Na2Be3S4 (P-6m2)

The formula and the starting structure were drawn at random, so another structure may well be more stable.

Method
The geometry is from PBEsol (VASP, 370 eV cutoff) under symmetry constraints. Single-point runs followed with G0W0@PBEsol (VASP) and rSCAN (GPAW). Values from the machine-learned potential PET-OMat-S follow a separate relaxation.

Computing times, on virtual CPUs of a shared server
Method | k-points | One run
PBEsol (VASP) | 4×4×6 | not given
rSCAN (GPAW) | 4×4×6 | 73 s on 2 CPUs
HSE06@PBE (GPAW) | 2×2×3 | 22 s on 2 CPUs
G0W0@PBEsol (VASP) | 2×2×3 | not given
PET-OMat-S | n/a | under 1 s on 1 CPU
One run is the wall time to compute the 9-atom cell from scratch, at fixed geometry with those k-points, plus any analysis of its bands, orbitals and charges, which differs between methods.

The G0W0@PBEsol k-mesh misses a band edge, which was reached by a step of 0.37 eV along the PBEsol bands. The formation energy's elemental references include the S8 molecule.

Structure
{"space_group": "P-6m2 (No. 187)", "abc_angstrom": [6.957, 6.957, 4.272], "angles": [90, 90, 120], "sites": [["Be", "3j", 0.1685, 0.3371, 0], ["Na", "1f", 0.6667, 0.3333, 0.5], ["Na", "1d", 0.3333, 0.6667, 0.5], ["S", "1a", 0, 0, 0], ["S", "3j", 0.5007, 0.0015, 0]]}

Properties
Property | Method and value
Band gap (eV) | PBEsol gives 2.34, G0W0@PBEsol gives 4.07, rSCAN gives 2.78
Formation energy (eV/atom) | PBEsol gives −0.937, PET-OMat-S gives −0.961
Volume per atom (Å³) | PBEsol gives 19.90, PET-OMat-S gives 20.41
Mean static permittivity | PBEsol gives 6.5
Bulk modulus (GPa) | PBEsol gives 38, PET-OMat-S gives 37
Harmonic-mean electron mass (m_e) | PBEsol gives 0.556, rSCAN gives 0.545
Mean electronic permittivity | PBEsol gives 3.84
Shear modulus (GPa) | PBEsol gives 19, PET-OMat-S gives 19

In PBEsol the gap is direct; the valence edge is mainly S p.

Stability
At 0 K, PBEsol finds no imaginary vibration at the zone centre.